Relaxed structures from a DFT study of O2 adsorbed on bare Co(0001)

They can include metastable forms and reference structures, such as a clean host or a free molecule. Learned potentials proposed many of the starting structures, and made any amorphous part.

A slab (Co64O2, net moment 116.3 μB), relaxed in r2SCAN+rVV10 with the first 32 atoms held:
66
Lattice="9.8533 0 0 -4.9267 8.5332 0 0 0 23" pbc="T T F"
Co 0 1.422 5
Co 2.463 1.422 5
Co 4.927 1.422 5
Co 7.39 1.422 5
Co -1.232 3.555 5
Co 1.232 3.555 5
Co 3.695 3.555 5
Co 6.158 3.555 5
Co -2.463 5.689 5
Co 0 5.689 5
Co 2.463 5.689 5
Co 4.927 5.689 5
Co -3.695 7.822 5
Co -1.232 7.822 5
Co 1.232 7.822 5
Co 3.695 7.822 5
Co 1.232 0.711 7.001
Co 3.695 0.711 7.001
Co 6.158 0.711 7.001
Co 8.622 0.711 7.001
Co 0 2.844 7.001
Co 2.463 2.844 7.001
Co 4.927 2.844 7.001
Co 7.39 2.844 7.001
Co -1.232 4.978 7.001
Co 1.232 4.978 7.001
Co 3.695 4.978 7.001
Co 6.158 4.978 7.001
Co -2.463 7.111 7.001
Co 0 7.111 7.001
Co 2.463 7.111 7.001
Co 4.927 7.111 7.001
Co 2.426 1.444 9.05
Co 4.897 1.446 9.046
Co -1.267 3.583 9.04
Co 1.201 3.581 9.039
Co 3.667 3.584 9.038
Co 6.123 3.586 9.039
Co -0.033 5.716 9.044
Co 2.43 5.72 9.049
Co -0.033 1.441 9.071
Co 7.365 1.445 9.05
Co -2.494 5.722 9.051
Co 4.895 5.742 9.077
Co -3.738 7.846 9.107
Co -1.274 7.848 9.056
Co 1.211 7.847 9.055
Co 3.678 7.845 9.106
Co 1.234 0.825 11.046
Co 3.697 0.752 10.962
Co 6.1 0.751 10.963
Co -0.03 2.898 10.957
Co 2.43 2.89 10.958
Co 4.898 2.879 10.969
Co 7.365 2.892 10.959
Co -1.249 4.996 10.967
Co 1.191 4.994 10.965
Co 3.654 4.97 10.95
Co 6.144 4.972 10.952
Co -0.029 7.128 10.952
Co 8.551 0.821 11.052
Co -2.438 7.093 11.062
Co 2.381 7.093 11.054
Co 4.899 7.052 11.257
O 3.505 7.945 12.214
O -3.553 7.961 12.213

A slab (Co64O2, net moment 117.3 μB), relaxed in r2SCAN+rVV10 with the first 32 atoms held:
66
Lattice="9.8533 0 0 -4.9267 8.5332 0 0 0 23" pbc="T T F"
Co 0 1.422 5
Co 2.463 1.422 5
Co 4.927 1.422 5
Co 7.39 1.422 5
Co -1.232 3.555 5
Co 1.232 3.555 5
Co 3.695 3.555 5
Co 6.158 3.555 5
Co -2.463 5.689 5
Co 0 5.689 5
Co 2.463 5.689 5
Co 4.927 5.689 5
Co -3.695 7.822 5
Co -1.232 7.822 5
Co 1.232 7.822 5
Co 3.695 7.822 5
Co 1.232 0.711 7.001
Co 3.695 0.711 7.001
Co 6.158 0.711 7.001
Co 8.622 0.711 7.001
Co 0 2.844 7.001
Co 2.463 2.844 7.001
Co 4.927 2.844 7.001
Co 7.39 2.844 7.001
Co -1.232 4.978 7.001
Co 1.232 4.978 7.001
Co 3.695 4.978 7.001
Co 6.158 4.978 7.001
Co -2.463 7.111 7.001
Co 0 7.111 7.001
Co 2.463 7.111 7.001
Co 4.927 7.111 7.001
Co -0.024 1.441 9.039
Co 7.355 1.433 9.035
Co -1.256 3.575 9.038
Co 1.211 3.56 9.04
Co 6.122 3.57 9.033
Co -2.49 5.71 9.04
Co -0.035 5.717 9.042
Co 2.431 5.705 9.032
Co 4.896 5.704 9.04
Co -3.726 7.838 9.028
Co 3.661 7.841 9.039
Co 2.464 1.437 9.113
Co 4.903 1.44 9.126
Co 3.664 3.572 9.084
Co 1.2 7.837 9.086
Co -1.247 7.864 9.118
Co 1.193 4.984 10.944
Co 1.179 0.7 10.957
Co 8.598 0.728 10.959
Co -0.05 2.85 10.964
Co 7.369 2.858 10.951
Co -1.277 4.973 10.965
Co 3.666 5.032 10.97
Co 6.139 4.988 10.957
Co -2.526 7.115 10.959
Co 2.471 7.101 10.969
Co 4.898 7.122 10.958
Co 6.19 0.737 11.075
Co 2.351 2.882 11.096
Co 4.95 2.899 11.07
Co -0.05 7.036 11.106
Co 3.606 0.693 11.314
O 3.659 2.399 12.262
O 0.16 8.429 12.268

A slab (Co64O2, net moment 116.3 μB), relaxed in r2SCAN+rVV10 with the first 32 atoms held:
66
Lattice="9.8533 0 0 -4.9267 8.5332 0 0 0 23" pbc="T T F"
Co 0 1.422 5
Co 2.463 1.422 5
Co 4.927 1.422 5
Co 7.39 1.422 5
Co -1.232 3.555 5
Co 1.232 3.555 5
Co 3.695 3.555 5
Co 6.158 3.555 5
Co -2.463 5.689 5
Co 0 5.689 5
Co 2.463 5.689 5
Co 4.927 5.689 5
Co -3.695 7.822 5
Co -1.232 7.822 5
Co 1.232 7.822 5
Co 3.695 7.822 5
Co 1.232 0.711 7.001
Co 3.695 0.711 7.001
Co 6.158 0.711 7.001
Co 8.622 0.711 7.001
Co 0 2.844 7.001
Co 2.463 2.844 7.001
Co 4.927 2.844 7.001
Co 7.39 2.844 7.001
Co -1.232 4.978 7.001
Co 1.232 4.978 7.001
Co 3.695 4.978 7.001
Co 6.158 4.978 7.001
Co -2.463 7.111 7.001
Co 0 7.111 7.001
Co 2.463 7.111 7.001
Co 4.927 7.111 7.001
Co 2.431 1.43 9.05
Co 4.901 1.432 9.046
Co 7.369 1.431 9.049
Co -1.263 3.569 9.04
Co 1.206 3.567 9.039
Co 3.672 3.57 9.037
Co 6.127 3.572 9.039
Co -0.029 5.703 9.044
Co 2.435 5.705 9.049
Co -0.028 1.427 9.07
Co -2.489 5.708 9.051
Co 4.9 5.728 9.076
Co -3.733 7.832 9.109
Co -1.27 7.834 9.056
Co 1.216 7.833 9.055
Co 3.683 7.83 9.104
Co 3.703 0.737 10.964
Co 6.106 0.736 10.964
Co 1.242 0.811 11.048
Co 8.559 0.807 11.05
Co -0.023 2.883 10.957
Co 2.437 2.876 10.958
Co 4.904 2.863 10.968
Co 7.371 2.875 10.959
Co -1.242 4.98 10.967
Co 1.197 4.979 10.965
Co 3.661 4.955 10.95
Co 6.151 4.955 10.952
Co -0.022 7.114 10.952
Co -2.432 7.077 11.062
Co 2.388 7.078 11.053
Co 4.906 7.037 11.256
O -3.546 7.945 12.213
O 3.513 7.93 12.212

A slab (Co64O2, net moment 104.7 μB), relaxed in rev-vdW-DF2 with the first 32 atoms held:
66
Lattice="9.8918 0 0 -4.9459 8.5665 0 0 0 23.0897" pbc="T T F"
Co 0 1.428 5.019
Co 2.473 1.428 5.019
Co 4.946 1.428 5.019
Co 7.419 1.428 5.019
Co -1.237 3.569 5.019
Co 1.237 3.569 5.019
Co 3.709 3.569 5.019
Co 6.182 3.569 5.019
Co -2.473 5.711 5.019
Co 0 5.711 5.019
Co 2.473 5.711 5.019
Co 4.946 5.711 5.019
Co -3.709 7.853 5.019
Co -1.237 7.853 5.019
Co 1.237 7.853 5.019
Co 3.709 7.853 5.019
Co 1.237 0.714 7.028
Co 3.709 0.714 7.028
Co 6.182 0.714 7.028
Co 8.656 0.714 7.028
Co 0 2.855 7.028
Co 2.473 2.855 7.028
Co 4.946 2.855 7.028
Co 7.419 2.855 7.028
Co -1.237 4.997 7.028
Co 1.237 4.997 7.028
Co 3.709 4.997 7.028
Co 6.182 4.997 7.028
Co -2.473 7.139 7.028
Co 0 7.139 7.028
Co 2.473 7.139 7.028
Co 4.946 7.139 7.028
Co 4.954 1.424 9.047
Co -1.228 3.57 9.049
Co 0.004 5.705 9.049
Co 4.953 5.706 9.049
Co 3.72 7.847 9.043
Co -3.701 7.851 9.049
Co 0.011 1.427 9.08
Co 2.477 1.437 9.093
Co 7.427 1.427 9.055
Co 1.242 3.567 9.131
Co 3.704 3.563 9.092
Co 6.188 3.569 9.053
Co -2.469 5.71 9.062
Co 2.48 5.704 9.08
Co -1.232 7.849 9.053
Co 1.242 7.848 9.055
Co 3.747 0.699 10.99
Co 6.187 0.712 10.992
Co 8.63 0.693 10.992
Co 4.978 2.831 10.99
Co 7.418 2.856 10.99
Co -1.231 4.995 10.987
Co 6.194 4.991 10.994
Co -2.461 7.133 10.994
Co 0 7.139 10.991
Co 4.955 7.135 10.973
Co 2.479 7.171 10.992
Co 1.257 0.665 11.077
Co -0.076 2.856 11.1
Co 3.766 5.006 11.076
Co 1.198 5.06 11.101
Co 2.527 2.824 11.265
O 1.111 2.043 12.248
O 2.498 4.442 12.246

A slab (Co64O2, net moment 107.5 μB), relaxed in vdW-DF2 with the first 32 atoms held:
66
Lattice="10.2031 0 0 -5.1016 8.8362 0 0 0 23.8165" pbc="T T F"
Co 0 1.472 5.178
Co 2.55 1.472 5.178
Co 5.102 1.472 5.178
Co 7.652 1.472 5.178
Co -1.276 3.681 5.178
Co 1.276 3.681 5.178
Co 3.826 3.681 5.178
Co 6.377 3.681 5.178
Co -2.55 5.891 5.178
Co 0 5.891 5.178
Co 2.55 5.891 5.178
Co 5.102 5.891 5.178
Co -3.826 8.1 5.178
Co -1.276 8.1 5.178
Co 1.276 8.1 5.178
Co 3.826 8.1 5.178
Co 1.276 0.736 7.25
Co 3.826 0.736 7.25
Co 6.377 0.736 7.25
Co 8.928 0.736 7.25
Co 0 2.945 7.25
Co 2.55 2.945 7.25
Co 5.102 2.945 7.25
Co 7.652 2.945 7.25
Co -1.276 5.155 7.25
Co 1.276 5.155 7.25
Co 3.826 5.155 7.25
Co 6.377 5.155 7.25
Co -2.55 7.363 7.25
Co 0 7.363 7.25
Co 2.55 7.363 7.25
Co 5.102 7.363 7.25
Co 5.111 1.472 9.334
Co 7.66 1.473 9.329
Co -1.259 3.676 9.344
Co 6.385 3.681 9.347
Co -2.545 5.888 9.348
Co 0.011 5.887 9.346
Co 2.561 5.888 9.343
Co -3.812 8.105 9.34
Co -1.269 8.095 9.331
Co 3.831 8.088 9.346
Co 0.018 1.476 9.382
Co 2.553 1.471 9.381
Co 1.29 3.685 9.412
Co 3.827 3.684 9.364
Co 5.102 5.884 9.364
Co 1.291 8.089 9.365
Co 3.884 0.714 11.325
Co 8.895 0.729 11.315
Co 6.385 0.751 11.332
Co 5.136 2.938 11.339
Co 7.658 2.945 11.34
Co 6.393 5.149 11.344
Co -1.288 5.153 11.333
Co -2.536 7.355 11.335
Co -0.041 7.387 11.328
Co 5.158 7.381 11.322
Co 3.9 5.106 11.436
Co 1.196 5.182 11.421
Co 2.57 7.447 11.438
Co 1.274 0.663 11.479
Co 2.651 2.883 11.46
Co -0.056 2.99 11.477
O 2.565 5.901 12.517
O 1.268 2.209 12.575

A slab (Co64O2, net moment 109.9 μB), relaxed in RPBE with the first 32 atoms held:
66
Lattice="10.0524 0 0 -5.0262 8.7056 0 0 0 23.4646" pbc="T T F"
Co 0 1.451 5.101
Co 2.513 1.451 5.101
Co 5.027 1.451 5.101
Co 7.539 1.451 5.101
Co -1.257 3.627 5.101
Co 1.257 3.627 5.101
Co 3.77 3.627 5.101
Co 6.282 3.627 5.101
Co -2.513 5.804 5.101
Co 0 5.804 5.101
Co 2.513 5.804 5.101
Co 5.026 5.804 5.101
Co -3.77 7.98 5.101
Co -1.257 7.98 5.101
Co 1.257 7.98 5.101
Co 3.77 7.98 5.101
Co 1.257 0.725 7.142
Co 3.77 0.725 7.142
Co 6.282 0.725 7.142
Co 8.796 0.725 7.142
Co 0 2.901 7.142
Co 2.513 2.901 7.142
Co 5.027 2.901 7.142
Co 7.539 2.901 7.142
Co -1.257 5.079 7.142
Co 1.257 5.079 7.142
Co 3.77 5.079 7.142
Co 6.282 5.079 7.142
Co -2.513 7.255 7.142
Co 0 7.255 7.142
Co 2.513 7.255 7.142
Co 5.027 7.255 7.142
Co 5.028 1.45 9.195
Co 0.006 1.452 9.235
Co 7.54 1.453 9.204
Co -1.254 3.627 9.2
Co 6.282 3.629 9.202
Co -2.515 5.805 9.209
Co 0.001 5.801 9.201
Co 2.515 5.798 9.235
Co 5.025 5.799 9.203
Co -3.766 7.984 9.203
Co -1.259 7.98 9.202
Co 1.255 7.979 9.204
Co 3.774 7.977 9.192
Co 2.508 1.468 9.258
Co 1.254 3.629 9.292
Co 3.753 3.623 9.258
Co 3.807 0.709 11.161
Co 6.285 0.724 11.166
Co 8.765 0.704 11.163
Co 5.059 2.878 11.161
Co 7.534 2.905 11.164
Co -1.255 5.078 11.16
Co 6.297 5.073 11.167
Co -2.501 7.244 11.167
Co 5.036 7.249 11.15
Co -0.005 7.258 11.164
Co 2.517 7.292 11.163
Co 1.282 0.672 11.271
Co -0.081 2.905 11.284
Co 1.214 5.147 11.285
Co 3.829 5.082 11.27
Co 2.565 2.871 11.466
O 1.085 2.062 12.459
O 2.526 4.559 12.459

A slab (Co64O2, net moment 105 μB), relaxed in rev-vdW-DF2 with the first 32 atoms held:
66
Lattice="9.8918 0 0 -4.9459 8.5665 0 0 0 23.0897" pbc="T T F"
Co 0 1.428 5.019
Co 2.473 1.428 5.019
Co 4.946 1.428 5.019
Co 7.419 1.428 5.019
Co -1.237 3.569 5.019
Co 1.237 3.569 5.019
Co 3.709 3.569 5.019
Co 6.182 3.569 5.019
Co -2.473 5.711 5.019
Co 0 5.711 5.019
Co 2.473 5.711 5.019
Co 4.946 5.711 5.019
Co -3.709 7.853 5.019
Co -1.237 7.853 5.019
Co 1.237 7.853 5.019
Co 3.709 7.853 5.019
Co 1.237 0.714 7.028
Co 3.709 0.714 7.028
Co 6.182 0.714 7.028
Co 8.656 0.714 7.028
Co 0 2.855 7.028
Co 2.473 2.855 7.028
Co 4.946 2.855 7.028
Co 7.419 2.855 7.028
Co -1.237 4.997 7.028
Co 1.237 4.997 7.028
Co 3.709 4.997 7.028
Co 6.182 4.997 7.028
Co -2.473 7.139 7.028
Co 0 7.139 7.028
Co 2.473 7.139 7.028
Co 4.946 7.139 7.028
Co -0.001 1.434 9.084
Co 2.46 1.431 9.082
Co 4.941 1.433 9.057
Co 7.411 1.432 9.058
Co -1.237 3.571 9.07
Co 1.23 3.573 9.067
Co 3.696 3.571 9.069
Co 6.175 3.572 9.058
Co -2.483 5.724 9.071
Co -0.003 5.709 9.07
Co 2.461 5.708 9.068
Co 4.943 5.725 9.07
Co -3.716 7.857 9.073
Co -1.249 7.854 9.073
Co 1.231 7.855 9.058
Co 3.709 7.856 9.072
Co 3.744 0.738 10.992
Co 6.173 0.715 11.007
Co 8.602 0.739 10.992
Co 4.938 2.86 10.998
Co 7.405 2.86 10.998
Co -1.278 5.019 10.99
Co 3.731 5.018 10.988
Co 6.173 4.954 10.997
Co -0.005 7.146 10.993
Co 2.457 7.146 10.991
Co 1.227 0.726 11.069
Co -0.058 2.841 11.074
Co 2.509 2.838 11.076
Co 1.226 5.058 11.087
Co -2.43 7.116 11.085
Co 4.884 7.118 11.083
O 1.223 3.571 12.188
O -3.721 7.827 12.197

A slab (Co64O2, net moment 107 μB), relaxed in vdW-DF2 with the first 32 atoms held:
66
Lattice="10.2031 0 0 -5.1016 8.8362 0 0 0 23.8165" pbc="T T F"
Co 0 1.472 5.178
Co 2.55 1.472 5.178
Co 5.102 1.472 5.178
Co 7.652 1.472 5.178
Co -1.276 3.681 5.178
Co 1.276 3.681 5.178
Co 3.826 3.681 5.178
Co 6.377 3.681 5.178
Co -2.55 5.891 5.178
Co 0 5.891 5.178
Co 2.55 5.891 5.178
Co 5.102 5.891 5.178
Co -3.826 8.1 5.178
Co -1.276 8.1 5.178
Co 1.276 8.1 5.178
Co 3.826 8.1 5.178
Co 1.276 0.736 7.25
Co 3.826 0.736 7.25
Co 6.377 0.736 7.25
Co 8.928 0.736 7.25
Co 0 2.945 7.25
Co 2.55 2.945 7.25
Co 5.102 2.945 7.25
Co 7.652 2.945 7.25
Co -1.276 5.155 7.25
Co 1.276 5.155 7.25
Co 3.826 5.155 7.25
Co 6.377 5.155 7.25
Co -2.55 7.363 7.25
Co 0 7.363 7.25
Co 2.55 7.363 7.25
Co 5.102 7.363 7.25
Co 5.115 1.468 9.341
Co 7.664 1.468 9.342
Co 6.39 3.677 9.341
Co 1.289 8.093 9.344
Co 0.019 1.471 9.379
Co 2.557 1.467 9.377
Co -1.255 3.673 9.362
Co 1.289 3.674 9.351
Co 3.83 3.672 9.36
Co -2.541 5.897 9.361
Co 0.018 5.879 9.36
Co 2.556 5.876 9.359
Co 5.119 5.898 9.359
Co -3.813 8.095 9.354
Co -1.271 8.09 9.365
Co 3.847 8.093 9.362
Co 6.392 0.724 11.35
Co 3.899 0.75 11.333
Co 8.885 0.753 11.333
Co 5.122 2.936 11.339
Co 7.659 2.936 11.339
Co 6.393 5.086 11.335
Co -1.299 5.167 11.33
Co 3.879 5.165 11.327
Co 0.024 7.362 11.338
Co 2.555 7.362 11.334
Co 1.29 0.744 11.413
Co -0.053 2.913 11.437
Co 2.635 2.905 11.441
Co 1.287 5.225 11.445
Co -2.459 7.319 11.448
Co 5.041 7.324 11.441
O 1.292 3.674 12.529
O -3.814 8.057 12.538

A slab (Co64O2, net moment 109.4 μB), relaxed in RPBE with the first 32 atoms held:
66
Lattice="10.0524 0 0 -5.0262 8.7056 0 0 0 23.4646" pbc="T T F"
Co 0 1.451 5.101
Co 2.513 1.451 5.101
Co 5.027 1.451 5.101
Co 7.539 1.451 5.101
Co -1.257 3.627 5.101
Co 1.257 3.627 5.101
Co 3.77 3.627 5.101
Co 6.282 3.627 5.101
Co -2.513 5.804 5.101
Co 0 5.804 5.101
Co 2.513 5.804 5.101
Co 5.026 5.804 5.101
Co -3.77 7.98 5.101
Co -1.257 7.98 5.101
Co 1.257 7.98 5.101
Co 3.77 7.98 5.101
Co 1.257 0.725 7.142
Co 3.77 0.725 7.142
Co 6.282 0.725 7.142
Co 8.796 0.725 7.142
Co 0 2.901 7.142
Co 2.513 2.901 7.142
Co 5.027 2.901 7.142
Co 7.539 2.901 7.142
Co -1.257 5.079 7.142
Co 1.257 5.079 7.142
Co 3.77 5.079 7.142
Co 6.282 5.079 7.142
Co -2.513 7.255 7.142
Co 0 7.255 7.142
Co 2.513 7.255 7.142
Co 5.027 7.255 7.142
Co -0.002 1.458 9.237
Co 2.498 1.455 9.236
Co 5.017 1.456 9.206
Co 7.53 1.456 9.207
Co -1.258 3.629 9.223
Co 1.249 3.631 9.224
Co 3.754 3.63 9.221
Co 6.274 3.634 9.208
Co -2.524 5.818 9.222
Co -0.004 5.803 9.221
Co 2.499 5.801 9.22
Co 5.021 5.819 9.222
Co -3.778 7.985 9.226
Co -1.272 7.982 9.227
Co 1.248 7.985 9.21
Co 3.768 7.984 9.223
Co 1.246 0.731 11.247
Co 3.807 0.748 11.165
Co 6.274 0.726 11.179
Co 8.74 0.752 11.165
Co 5.02 2.905 11.169
Co 7.527 2.905 11.17
Co 6.276 5.033 11.17
Co -1.298 5.101 11.162
Co 3.794 5.1 11.161
Co -0.002 7.262 11.166
Co 2.497 7.261 11.163
Co -0.052 2.894 11.259
Co 2.551 2.888 11.261
Co 1.244 5.131 11.267
Co -2.473 7.234 11.271
Co 4.967 7.241 11.264
O 1.253 3.626 12.391
O -3.78 7.953 12.399
